Relaxed structures: amorphous Ge34Ga20Te30Se16

A learned potential made each cell by melting and quenching, and DFT then relaxed it at 0 K.

A cell of the glass, with its volume free (20 Ga, 34 Ge, 16 Se and 30 Te atoms), relaxed in r2SCAN+rVV10:
100
Lattice="14.1295 0 0 0 14.1295 0 0 0 14.1295" pbc="T T T"
Te 13.361 11.769 0.221
Ga 11.735 3.895 0.509
Se 6.692 11.802 0.938
Ge 4.959 2.379 1.048
Te 2.429 3.346 1.256
Ga 4.432 12.535 1.396
Se 2.937 10.665 1.655
Ge 10.436 12.964 1.703
Ge 7.936 13.822 1.708
Ga 8.367 4.559 1.972
Se 9.983 10.559 1.997
Te 9.999 2.438 2.083
Te 13.378 4.998 2.256
Se 9.718 6.443 2.625
Te 2.96 7.02 2.6
Te 6.602 8.437 2.831
Te 14.077 1.107 2.909
Ga 7.814 10.78 2.907
Te 6.095 3.94 3.109
Ga 4.083 9.245 3.296
Te 3.906 14.116 3.38
Ga 6.554 0.297 3.736
Te 12.774 8.328 3.95
Ge 13.263 3.218 4.193
Ge 0.886 6.679 4.238
Te 0.481 11.725 4.242
Se 10.759 13.312 4.34
Ge 10.802 2.973 4.634
Ge 10.422 5.415 4.626
Ge 7.603 2.292 4.774
Te 2.981 3.446 4.78
Se 7.427 12.29 4.826
Ge 13.084 13.8 4.788
Ga 6.914 7.381 5.194
Ge 10.425 11.006 5.297
Se 8.236 5.434 5.637
Se 3.901 10.378 5.551
Ge 2.778 12.677 5.578
Ge 12.855 10.287 5.71
Ge 12.121 6.613 5.921
Ge 0.761 3.556 6.063
Se 4.799 6.6 6.091
Ga 6.082 11.105 6.482
Te 1.572 7.901 6.676
Ga 4.355 4.222 6.779
Ga 0.128 5.716 6.939
Ge 10.955 1.926 7.01
Te 7.592 9.071 7.027
Ge 13.051 0.553 7.106
Te 6.389 2.601 7.213
Se 10.907 7.703 7.716
Ge 10.325 11.877 7.688
Ga 0.894 1.815 7.77
Ga 8.081 4.559 7.937
Ge 13.704 9.315 7.895
Te 9.219 0.2 7.968
Ga 5.541 7.656 8.155
Se 2.904 0.688 8.442
Te 0.817 11.761 8.379
Ge 12.441 12.804 8.546
Ge 10.357 3.913 8.612
Se 3.302 4.688 8.855
Te 6.472 12.159 8.974
Te 3.646 8.857 9.36
Ge 11.394 6.084 9.461
Ga 9.004 10.73 9.489
Te 13.995 5.627 9.619
Te 7.042 6.173 9.739
Ga 3.622 2.504 9.776
Ge 13.958 2.913 9.803
Ga 8.502 8.407 10.535
Ga 5.219 10.475 10.627
Ge 12.126 13.511 10.875
Te 5.965 2.349 11.024
Te 9.707 2.839 11.025
Ge 1.189 11.449 11.026
Ge 12.153 1.843 11.222
Te 13.938 9.233 11.319
Ge 10.326 7.056 11.576
Te 1.698 2.795 11.674
Te 10.05 12.087 11.794
Ge 3.415 11.22 12.082
Te 4.097 5.964 12.184
Ge 6.48 13.991 12.173
Ge 14.124 13.188 12.269
Te 6.819 9.303 12.384
Ga 11.896 10.333 12.713
Ge 10.189 4.873 12.784
Ga 5.51 3.894 13.248
Te 3.787 13.65 13.194
Se 14.103 6.129 13.351
Ga 2.028 5.016 13.47
Se 11.126 8.212 13.525
Se 12.602 1.828 13.583
Ge 1.028 0.999 13.656
Te 7.758 5.411 13.691
Ge 2.955 9.305 13.656
Se 7.706 1.132 13.891
Ge 5.008 7.8 13.986
Ge 0.434 8.621 13.96

A cell of the glass, with its volume free (20 Ga, 34 Ge, 16 Se and 30 Te atoms), relaxed in r2SCAN+rVV10:
100
Lattice="14.1805 0 0 0 14.1805 0 0 0 14.1805" pbc="T T T"
Te 1.204 12.845 0.291
Te 3.039 1.887 0.482
Se 13.725 9.459 0.53
Ge 5.665 6.121 0.606
Ge 8.8 10.621 0.625
Ga 3.024 11.035 0.937
Ge 3.31 6.899 1.011
Te 5.255 12.411 1.128
Ga 11.953 7.959 1.442
Ga 13.496 11.657 1.682
Se 6.711 2.267 1.831
Se 11.618 13.053 1.971
Ge 2.211 3.954 2.113
Te 0.053 2.212 2.16
Ge 2.001 0.231 2.439
Ge 6.362 4.614 2.542
Te 8.992 5.369 2.581
Se 13.091 6.244 2.606
Se 6.243 8.548 2.737
Te 10.316 9.529 2.708
Ge 2.344 10.178 3.19
Ga 6.063 10.963 3.204
Ge 5.092 0.964 3.455
Te 2.431 7.533 3.461
Ga 8.451 7.84 3.552
Se 8.049 12.112 3.768
Te 0.023 10.885 4.035
Te 10.993 2.101 4.45
Te 3.531 2.989 4.451
Ga 13.61 2.214 4.732
Ga 4.914 7.456 4.715
Ge 5.373 4.88 4.813
Ge 10.247 4.66 4.912
Ga 12.363 6.03 4.892
Te 4.067 11.165 4.967
Te 7.293 1.317 5.069
Se 0.781 0.419 5.57
Te 0.157 4.464 5.803
Te 8.537 7.568 6.123
Ge 7.913 11.725 6.137
Te 12.781 8.118 6.416
Te 10.582 11.242 6.399
Ge 6.475 3.401 6.507
Ge 4.476 9.006 6.618
Ga 8.769 4.069 6.842
Ge 6.919 9.542 6.823
Ge 10.055 1.676 6.987
Ge 13.7 13.577 7.274
Ga 11.183 13.693 7.337
Ge 7.542 13.913 7.406
Se 4.955 13.875 7.497
Te 1.059 11.464 7.628
Ga 5.255 2.064 8.244
Se 1.861 6.99 8.219
Ge 13.679 6.538 8.295
Te 2.868 3.025 8.555
Ge 13.82 4.006 8.571
Ge 11.499 2.87 8.713
Te 10.111 5.195 8.88
Ge 11.005 10.766 9.016
Te 5.414 6.241 9.104
Ge 7.565 9.642 9.212
Se 14.134 0.763 9.314
Ge 13.532 10.52 9.343
Ge 9.848 8.62 9.477
Ga 4.95 12.386 9.489
Te 3.635 10.124 9.617
Ga 2.894 5.482 9.797
Se 10.697 13.194 9.753
Se 7.324 12.013 9.873
Te 7.006 2.037 10.258
Ge 5.675 8.634 10.431
Ga 1.981 1.591 10.629
Te 13.872 8.252 10.613
Ga 12.815 13.644 10.847
Ga 6.464 4.632 11.026
Ga 11.349 2.528 11.198
Ge 8.73 5.485 11.183
Se 14.135 11.713 11.43
Te 3.628 13.726 11.401
Te 13.215 4.429 11.518
Ga 9.52 7.781 11.804
Ge 2.618 4.66 12.153
Ge 5.979 0.477 12.258
Ga 12.789 9.831 12.527
Ge 1.013 2.755 12.619
Ge 5.845 9.762 12.66
Te 10.471 11.075 12.666
Se 12.355 0.804 12.767
Te 9.526 3.621 12.842
Ge 4.997 4.561 12.994
Ge 7.275 12.55 13.093
Se 11.389 7.053 13.41
Te 3.342 9.001 13.487
Te 7.842 8.283 13.8
Ge 5.476 2.32 13.896
Te 1.188 5.99 13.937
Ga 10.836 13.381 13.947
Se 8.686 0.191 13.955
Ge 11.886 4.674 13.963

A cell of the glass, with its volume free (20 Ga, 34 Ge, 16 Se and 30 Te atoms), relaxed in r2SCAN+rVV10:
100
Lattice="14.2012 0 0 0 14.2012 0 0 0 14.2012" pbc="T T T"
Ge 10.214 4.987 0.186
Se 2.666 11.25 0.347
Ga 0.76 12.73 0.331
Ge 7.587 13.643 0.642
Te 6.504 9.568 0.801
Se 3.371 3.46 0.946
Se 8.064 3.75 1.189
Ge 10.398 10.582 1.222
Ge 13.836 8.966 1.363
Te 12.246 2.722 1.595
Ga 11.272 12.814 1.661
Ga 5.616 2.471 1.845
Ge 13.299 6.622 1.798
Ga 3.29 5.739 1.87
Te 5.272 13.6 1.951
Ga 9.741 2.467 2.333
Ge 10.947 6.195 2.33
Ge 10.202 8.602 2.676
Te 13.697 13.03 2.695
Te 9.21 14.104 2.748
Ga 5.604 11.162 2.767
Ge 1.08 5.752 2.965
Ga 7.803 8.644 3.045
Ge 13.805 10.428 3.292
Se 6.989 6.395 3.8
Ge 4.561 5.742 4.012
Te 3.88 9.468 3.992
Se 1 3.661 4.14
Ge 11.231 5.052 4.486
Te 4.976 3.146 4.574
Se 9.233 3.528 4.562
Te 11.549 10.002 4.553
Te 7.605 10.803 4.607
Ga 1.359 9.941 4.928
Te 12.246 1.17 5.184
Te 0.891 7.218 5.199
Te 2.187 13.971 5.206
Ga 13.117 3.662 5.324
Ge 4.946 13.856 5.875
Ga 5.616 9.813 5.979
Ge 3.518 7.014 6.088
Te 10.804 6.986 6.147
Ga 9.954 1.827 6.188
Ge 7.662 6.041 6.235
Te 8.291 13.984 6.329
Ge 1.368 11.893 6.562
Ge 5.935 4.175 6.889
Ge 2.358 1.966 7.13
Se 13.226 12.413 7.103
Se 6.273 7.879 7.369
Te 5.145 11.711 7.712
Te 3.375 4.837 7.831
Ge 13.162 0.695 7.865
Se 4.484 0.88 8.035
Te 13.528 4.606 7.953
Ge 2.28 8.779 8.05
Ge 6.697 2.088 8.135
Ga 10.952 5.302 8.096
Te 13.732 8.731 8.099
Se 9.556 10.49 8.096
Se 9.605 3.243 8.165
Ge 2.682 11.214 8.514
Ga 8.879 12.912 8.622
Ga 7.992 8.733 8.907
Ga 13.065 11.071 9.175
Te 1.382 0.961 9.533
Te 11.184 13.912 9.581
Te 9.36 6.518 9.869
Ga 0.155 3.141 10.092
Ga 10.419 2.088 10.206
Ge 10.782 10.474 10.233
Ga 3.352 5.738 10.33
Ge 13.644 7.147 10.341
Ge 6.327 2.95 10.494
Ge 11.334 8.081 10.631
Te 3.102 8.349 10.561
Se 7.635 13.09 10.643
Se 2.592 12.187 10.692
Ge 0.392 11.244 11.02
Te 6.839 9.306 11.12
Se 12.313 3.087 11.473
Se 1.682 4.488 11.619
Ge 8.64 11.128 11.633
Ge 0.726 8.884 11.741
Te 4.716 1.256 11.818
Te 5.511 5.233 11.807
Te 8.626 2.87 11.914
Ga 3.668 3.47 12.752
Ge 11.23 7.817 13.007
Ge 13.301 11.813 13.027
Te 11.274 13.551 13.228
Te 1.076 0.907 13.49
Ga 12.774 1.558 13.476
Te 13.101 5.978 13.453
Ge 6.907 1.756 13.832
Se 9.112 7.25 13.861
Ge 12.177 9.839 13.983
Te 3.549 7.41 14.125
Ge 1.586 9.125 14.109
Ge 8.386 11.275 14.159

A cell of the glass, with its volume free (20 Ga, 34 Ge, 16 Se and 30 Te atoms), relaxed in r2SCAN+rVV10:
100
Lattice="14.2095 0 0 0 14.2095 0 0 0 14.2095" pbc="T T T"
Te 5.024 13.505 0.023
Te 13.178 10.899 0.214
Ge 1.35 12.046 0.178
Te 9.364 13.301 0.285
Ga 6.813 8.478 0.416
Te 6.49 3.971 0.571
Ga 13.395 8.281 0.683
Ga 11.378 4.996 0.774
Ge 5.38 6.424 0.817
Ga 2.99 5.728 0.853
Te 12.761 0.439 1.01
Ge 8.656 1.735 1.036
Ge 9.294 8.387 0.965
Te 2.728 1.58 1.585
Ge 0.848 13.871 1.772
Te 4.868 9.76 2.005
Se 9.493 6.022 2.062
Ge 8.348 12.785 2.635
Te 13.013 4.403 2.712
Ga 7.265 10.656 2.932
Ga 12.29 1.882 3.092
Ge 7.505 4.526 3.106
Se 9.176 9.247 3.245
Se 6.625 0.131 3.281
Se 6.091 6.632 3.299
Te 12.912 8.109 3.269
Te 2.143 5.696 3.384
Ge 11.908 10.766 3.447
Te 9.751 1.822 3.593
Ga 2.542 3.054 3.767
Ga 11.207 6.135 3.866
Ga 0.866 13.311 4.142
Ge 10.389 13.332 4.055
Se 0.218 11.001 4.153
Se 4.892 2.928 4.336
Ga 4.48 5.267 4.504
Se 3.152 13.577 4.794
Te 13.333 0.725 5.32
Se 6.709 10.924 5.345
Ga 7.088 13.412 5.428
Ge 0.993 2.579 5.612
Ge 11.176 10.225 5.951
Te 8.189 7.535 6.153
Ge 10.478 6.071 6.259
Se 9.337 13.295 6.28
Te 13.794 4.62 6.363
Ga 7.004 4.569 6.535
Ga 0.663 10.925 6.612
Ge 8.704 10.224 6.667
Ge 3.939 10.055 6.793
Se 4.409 5.632 6.919
Te 12.226 7.926 6.896
Te 1.79 8.357 6.922
Ge 3.312 13.954 7.126
Ge 5.739 14.105 7.296
Ge 2.296 1.943 7.597
Te 12.48 11.487 7.917
Se 10.486 2.324 7.953
Ge 4.12 3.567 8.218
Te 6.351 2.209 8.309
Ga 12.74 3.286 8.321
Ge 9.71 4.77 8.434
Ge 5.564 8.812 8.426
Ge 7.035 6.696 8.523
Te 2.481 11.83 8.545
Ge 7.365 10.488 8.774
Te 0.24 1.35 9.168
Ge 6.416 12.677 9.164
Ge 11.644 9.213 9.435
Ge 1.882 7.87 9.501
Te 1.332 5.334 9.753
Ge 10.323 12.875 9.945
Se 11.817 4.722 10.073
Ga 3.702 4.539 10.405
Te 9.019 7.283 10.361
Ge 4.167 8.475 10.449
Ge 4.375 12.331 10.397
Ga 10.426 2.658 10.451
Te 14.076 8.982 10.824
Ge 8.375 9.745 10.859
Te 7.872 13.938 10.926
Te 8.039 3.499 11.065
Te 11.549 0.572 11.637
Te 5.046 6.328 11.701
Te 10.601 10.847 11.745
Ga 14.15 1.274 11.882
Ge 4.447 10.396 11.934
Ga 3.659 14.05 11.979
Te 4.08 2.512 12.121
Ge 14.039 6.374 12.06
Se 1.24 13.379 12.213
Ge 6.768 10.049 12.682
Se 0.142 3.375 13.051
Ga 7.228 12.435 13.086
Ge 8.597 4.984 13.209
Se 11.833 6.916 13.554
Se 10.341 3.168 13.851
Ge 2.362 3.477 13.948
Te 1.599 7.647 13.893
Ga 3.727 11.124 14.193

A cell of the glass, with its volume free (20 Ga, 34 Ge, 16 Se and 30 Te atoms), relaxed in r2SCAN+rVV10:
100
Lattice="14.1804 0 0 0 14.1804 0 0 0 14.1804" pbc="T T T"
Ge 0.822 3.162 0.27
Te 11.077 5.707 0.343
Te 4.896 3.121 0.461
Ge 12.48 13.731 0.488
Ge 2.674 1.418 0.907
Te 7.343 6.268 1.184
Ge 3.06 11.297 1.179
Ga 11.886 3.34 1.325
Se 3.277 6.919 1.515
Ge 4.376 9.18 1.511
Se 8.695 12.46 2.068
Se 13.924 4.252 2.171
Ga 8.121 10.02 2.172
Ge 13.556 10.411 2.329
Te 0.29 0.257 2.429
Ge 4.969 4.97 2.439
Te 4.698 13.324 2.446
Se 10.608 1.774 2.665
Ge 9.609 6.047 2.71
Te 13.498 7.786 2.884
Te 2.822 2.953 3.183
Te 10.12 8.754 3.17
Ge 1.588 10.92 3.187
Te 6.146 8.878 3.388
Te 7.13 2.096 3.463
Ga 1.847 7.196 3.489
Ga 7.08 13.629 3.546
Ge 11.509 11.322 3.593
Ga 12.047 13.966 3.754
Ge 9.424 3.408 4.344
Ge 1.443 12.971 4.415
Ge 3.774 13.427 4.89
Ge 0.4 3.123 5.026
Te 2.325 9.265 5.121
Ga 3.61 1.62 5.347
Te 6.241 5.06 5.471
Te 1.946 5.437 5.476
Ga 13.83 8.539 5.519
Ge 5.819 2.506 5.744
Se 12.735 10.764 5.725
Ge 5.18 11.473 5.701
Se 7.25 12.98 5.893
Se 12.546 0.732 6.059
Ge 8.847 9.391 6.327
Ga 0.583 14.027 6.438
Te 12.577 4.406 6.688
Te 9.5 2.219 6.834
Te 9.789 6.855 6.779
Se 1.797 1.935 6.967
Ge 14.176 6.539 7.035
Ga 7.123 1.053 7.184
Ga 10.932 10.212 7.373
Ga 7.501 5.854 7.558
Se 6.043 7.841 7.867
Ge 4.702 11.583 8.192
Se 10.088 12.495 8.168
Ga 12.087 13.836 8.253
Te 0.121 12.311 8.405
Ge 7.742 9.407 8.634
Ga 11.156 3.174 8.842
Se 12.459 9.044 8.943
Se 3.687 13.617 8.893
Te 2.91 9.639 8.994
Te 3.264 5.295 9.089
Ga 10.885 7.266 9.176
Ge 0.925 6.769 9.389
Ge 7.265 0.889 9.602
Se 7.236 4.625 9.629
Ga 4.442 7.562 9.665
Ge 6.591 11.234 9.764
Se 12.276 1.324 9.887
Ga 8.405 12.938 10.007
Ge 8.911 2.711 10.069
Ge 0.079 4.453 10.157
Ge 1.683 13.4 10.406
Te 11.623 5.219 10.643
Te 9.04 8.382 10.719
Ge 5.557 1.387 11.347
Te 2.929 1.825 11.281
Ge 2.63 11.106 11.259
Ga 7.751 6.211 11.421
Ge 11.939 11.434 11.421
Ga 13.679 7.794 11.516
Ge 3.539 4.396 11.689
Ge 5.092 11.133 11.745
Te 5.31 7.131 12.169
Te 9.885 13.182 12.257
Ge 6.188 3.574 12.426
Te 1.048 5.243 12.649
Te 8.774 2.557 12.884
Se 13.836 12.586 12.916
Te 1.809 9.273 13.038
Te 11.627 9.351 13.122
Te 5.593 13.38 13.127
Te 12.776 1.989 13.412
Ge 8.739 5.148 13.414
Ge 5.584 9.418 13.479
Se 7.953 9.865 13.874
Ga 7.984 12.358 13.856
Ga 13.804 10.423 14.087

A cell of the glass, with its volume free (20 Ga, 34 Ge, 16 Se and 30 Te atoms), relaxed in r2SCAN+rVV10:
100
Lattice="14.0487 0 0 0 14.0487 0 0 0 14.0487" pbc="T T T"
Ge 4.205 8.898 0.569
Ge 0.552 8.222 0.703
Ga 3.099 3.251 0.837
Ga 8.172 1.53 1.005
Ge 11.278 10.985 0.954
Ge 4.751 11.408 1.077
Te 5.913 2.913 1.216
Ga 0.726 5.731 1.23
Te 10.032 6.35 1.233
Ge 1.054 10.542 1.488
Se 12.996 0.372 1.649
Ga 12.137 2.58 1.642
Ge 7.486 6.888 1.57
Se 3.092 5.472 1.664
Te 8.244 13.096 1.692
Se 2.665 1.518 2.634
Te 7.445 9.403 2.57
Te 9.678 2.815 2.747
Ga 10.154 9.669 2.763
Ge 5.913 12.842 2.975
Ge 3.878 8.364 3.062
Te 13.13 11.066 3.085
Ge 5.106 1.311 3.192
Te 13.415 4.379 3.225
Te 2.983 10.972 3.215
Te 6.165 5.902 3.813
Ga 1.472 3.049 4.192
Te 1.392 7.487 4.191
Se 10.87 7.81 4.172
Ga 13.093 8.724 4.478
Te 9.732 11.725 4.71
Ga 10.069 1.15 4.873
Ga 7.078 8.1 4.894
Ge 11.922 13.481 5.005
Ge 5.867 2.276 5.405
Te 3.305 4.475 5.381
Ge 9.803 4.88 5.358
Ge 6.7 12.302 5.47
Se 7.712 0.578 5.714
Ga 7.333 4.341 5.697
Te 0.423 1.259 5.926
Te 3.964 13.126 6.143
Ga 2.295 8.947 6.155
Te 4.964 9.307 6.192
Ge 9.029 8.413 6.5
Te 0.875 11.225 6.508
Se 10.387 2.832 6.708
Ge 12.815 9.62 6.801
Ge 10.46 10.414 6.839
Ga 12.76 2.841 7.168
Se 13.546 5.157 7.28
Ge 4.763 1.253 7.387
Ga 1.969 5.335 7.398
Se 10.028 6.358 7.447
Ge 2.425 1.978 7.83
Te 11.692 13.392 7.825
Te 6.163 5.271 8.081
Se 1.787 7.665 8.184
Ga 2.723 12.026 8.289
Ga 5.571 7.862 8.361
Ge 6.292 11.64 8.686
Ge 6.869 1.811 8.934
Te 7.783 9.215 8.864
Ga 8.52 5.526 9.244
Ge 10.443 11.306 9.233
Te 12.222 9.052 9.367
Se 12.667 2.427 9.607
Te 2.615 4.03 9.63
Te 8.182 13.454 9.591
Ga 13.394 0.045 9.698
Ga 14.037 4.435 9.65
Te 1.974 0.099 9.758
Ge 3.633 8.008 9.816
Se 9.015 3.313 10.038
Ge 3.286 10.447 10.085
Se 5.361 11.252 10.988
Te 5.341 1.607 11.21
Te 13.658 6.296 11.294
Te 9.511 6.92 11.292
Ga 13.361 10.392 11.42
Ge 2.996 6.401 11.674
Te 12.177 12.833 11.694
Ge 7.466 8.701 11.814
Ge 1.682 10.523 11.924
Ge 7.143 13.951 11.995
Ge 7.665 3.481 12.143
Se 5.352 5.831 12.325
Te 9.062 10.674 12.67
Se 9 1.358 12.796
Se 1.848 2.729 12.97
Ge 9.609 4.921 13.134
Ge 2.339 8.437 13.057
Te 11.901 3.341 13.184
Ga 0.21 4.59 13.227
Ge 13.941 0.334 13.374
Te 12.318 8.908 13.502
Ge 6.949 11.985 13.604
Ge 6.118 7.64 13.65
Ge 1.4 12.274 13.685
Se 3.572 13.202 14.045
